Relaxed point defects in V3Ni12Al (P-6m2)

Each is one defect in a periodic cell, named by the atoms that it adds and removes. Nearby atoms may have rearranged, and its site needn't be the most stable one. Unless it was free, the lattice is the bulk crystal's, which may come from another functional.

One V vacancy (Al4Ni48V11, net moment 2.8 μB), relaxed in r2SCAN:
63
Lattice="-4.9698 0 8.1418 -4.9698 0 -8.1418 4.9698 -8.6079 0" pbc="T T T"
Ni -1.228 -7.898 -6.137
Ni -2.486 -5.726 -6.129
Ni -3.714 -3.596 -6.135
Ni -4.97 -1.412 -6.147
Al -2.485 -7.189 -4.071
Ni 0 -7.189 -4.074
Ni -3.715 -5.012 -4.071
Ni -1.255 -5.012 -4.071
Al -4.97 -2.851 -4.105
Ni -2.485 -2.885 -4.071
Ni -6.197 -0.71 -4.074
Ni -3.743 -0.71 -4.074
Ni -3.741 -7.898 -2.004
Ni -1.23 -7.897 -2.011
Ni 1.23 -7.897 -2.011
V -4.97 -5.761 -2.029
Ni -2.484 -5.726 -2.013
V 0 -5.739 -2.044
Ni -6.22 -3.591 -2.019
Ni -3.72 -3.591 -2.019
Ni -1.256 -3.596 -2.007
V -7.474 -1.423 -2.031
Ni -4.97 -1.424 -2.017
V -2.465 -1.423 -2.031
Ni -2.493 -8.593 0
Ni 2.493 -8.593 0
Ni -3.717 -6.471 0
Ni -1.256 -6.465 0
Ni 1.256 -6.465 0
Ni 3.717 -6.471 0
V -7.45 -4.306 0
Ni -4.97 -4.283 0
V -2.49 -4.306 0
Ni 0 -4.291 0
Ni -6.194 -2.163 0
Ni -3.746 -2.163 0
Ni -1.226 -2.156 0
Ni 1.226 -2.156 0
V -4.97 -0.002 0
Ni -3.741 -7.898 2.004
Ni -1.23 -7.897 2.011
Ni 1.23 -7.897 2.011
V -4.97 -5.761 2.029
Ni -2.484 -5.726 2.013
V 0 -5.739 2.044
Ni -6.22 -3.591 2.019
Ni -3.72 -3.591 2.019
Ni -1.256 -3.596 2.007
V -7.474 -1.423 2.031
Ni -4.97 -1.424 2.017
V -2.465 -1.423 2.031
Al -2.485 -7.189 4.071
Ni 0 -7.189 4.074
Ni -3.715 -5.012 4.071
Ni -1.255 -5.012 4.071
Al -4.97 -2.851 4.105
Ni -2.485 -2.885 4.071
Ni -6.197 -0.71 4.074
Ni -3.743 -0.71 4.074
Ni -1.228 -7.898 6.137
Ni -2.486 -5.726 6.129
Ni -3.714 -3.596 6.135
Ni -4.97 -1.412 6.147

One Ni vacancy (Al4Ni47V12, net moment 5.5 μB), relaxed in r2SCAN:
63
Lattice="-4.9698 0 8.1418 -4.9698 0 -8.1418 4.9698 -8.6079 0" pbc="T T T"
Ni -1.238 -7.899 -6.129
Ni -2.495 -5.722 -6.131
Ni -3.715 -3.595 -6.131
Ni -4.964 -1.421 -6.125
Al -2.481 -7.172 -4.068
Ni 0.006 -7.187 -4.072
Ni -3.723 -5.015 -4.076
Ni -1.259 -5.012 -4.071
Al -4.971 -2.865 -4.064
Ni -2.488 -2.879 -4.075
Ni -6.199 -0.709 -4.067
Ni -3.728 -0.697 -4.075
V -4.969 -5.743 -2.051
V -2.478 -1.435 -2.052
Ni -3.734 -7.904 -2.007
Ni -1.226 -7.897 -2.012
Ni 1.23 -7.899 -2.009
Ni -2.486 -5.724 -2.013
V -0.001 -5.741 -2.038
Ni -6.226 -3.596 -2.013
Ni -3.714 -3.594 -2.016
Ni -1.255 -3.596 -2.012
V -7.45 -1.435 -2.038
Ni -4.964 -1.411 -2.003
Ni -2.457 -8.588 0.014
V -0.023 -8.591 0.048
Ni 2.482 -8.593 -0.003
V 4.966 -8.606 0.001
Ni -3.705 -6.469 -0.001
Ni -1.249 -6.487 0.011
Ni 1.248 -6.469 0.004
Ni 3.711 -6.465 -0.004
Ni -4.971 -4.287 -0.004
V -2.487 -4.301 0.004
Ni -0.002 -4.294 0.004
V 2.483 -4.306 0.002
Ni -6.196 -2.151 0.004
Ni -3.741 -2.156 -0.003
Ni -1.225 -2.161 0
Ni 1.237 -2.156 0.006
Ni -3.755 -7.89 2.002
Ni 1.212 -7.9 2.014
V -0.042 -5.801 2.043
V -4.978 -5.735 2.038
Ni -2.5 -5.715 2.002
Ni -6.233 -3.587 2.011
Ni -3.719 -3.586 2.013
Ni -1.252 -3.597 2.017
V -7.422 -1.369 2.044
Ni -4.977 -1.403 2.013
V -2.482 -1.436 2.04
Al -2.451 -7.195 4.007
Ni -0.001 -7.193 4.065
Ni -3.714 -5.019 4.068
Ni -1.262 -5.031 4.064
Al -4.971 -2.872 4.073
Ni -2.486 -2.885 4.073
Ni -6.195 -0.707 4.066
Ni -3.746 -0.706 4.064
Ni -1.231 -7.898 6.122
Ni -2.489 -5.731 6.124
Ni -3.715 -3.597 6.13
Ni -4.959 -1.421 6.136

One Al vacancy (Al3Ni48V12, net moment 4.2 μB), relaxed in r2SCAN:
63
Lattice="-4.9698 0 8.1418 -4.9698 0 -8.1418 4.9698 -8.6079 0" pbc="T T T"
Ni -1.228 -7.895 -6.129
Ni -2.485 -5.723 -6.135
Ni -3.712 -3.596 -6.134
Ni -4.967 -1.417 -6.128
Al -2.485 -7.172 -4.071
Ni 0.025 -7.189 -4.071
Ni -3.715 -5.014 -4.071
Ni -1.255 -5.014 -4.071
Al -4.966 -2.867 -4.071
Ni -2.485 -2.884 -4.071
Ni -6.199 -0.709 -4.071
Ni -3.729 -0.687 -4.071
V -4.981 -5.746 -2.061
V 0.011 -5.746 -2.061
V -2.485 -1.421 -2.063
Ni -3.741 -7.895 -2.013
Ni -1.228 -7.895 -2.013
Ni 1.245 -7.889 -2.04
Ni -2.485 -5.723 -2.007
Ni -6.223 -3.596 -2.019
Ni -3.712 -3.596 -2.008
Ni -1.258 -3.596 -2.008
V -7.455 -1.434 -2.044
Ni -4.967 -1.417 -2.014
V -4.97 -8.595 0
Ni -2.485 -8.591 0.006
V 0 -8.595 0
Ni 2.485 -8.591 -0.006
Ni -3.712 -6.464 0.007
Ni -1.257 -6.464 0.007
Ni 1.257 -6.464 -0.007
Ni 3.712 -6.464 -0.007
Ni -4.97 -4.288 0
V -2.485 -4.317 0.028
Ni 0 -4.288 0
Ni -6.198 -2.161 -0.001
Ni -3.742 -2.161 0.001
Ni -1.228 -2.161 0.001
Ni 1.228 -2.161 -0.001
Ni -3.724 -7.889 2.04
Ni -1.245 -7.889 2.04
Ni 1.228 -7.895 2.013
Ni -2.485 -5.746 2.046
Ni -6.228 -3.596 2.008
Ni -3.717 -3.596 2.019
Ni -1.253 -3.596 2.019
Ni -4.973 -1.417 2.014
V -2.485 -1.434 2.044
V -4.958 -5.746 2.061
V -0.011 -5.746 2.061
V -7.455 -1.421 2.063
Ni -0.025 -7.189 4.071
Ni -3.702 -5.034 4.071
Ni -1.268 -5.034 4.071
Al -4.973 -2.867 4.071
Ni -2.485 -2.883 4.071
Ni -6.211 -0.687 4.071
Ni -3.74 -0.709 4.071
Ni -1.245 -7.889 6.102
Ni -2.485 -5.746 6.096
Ni -3.717 -3.596 6.123
Ni -4.973 -1.417 6.128
V -2.485 -4.317 8.114
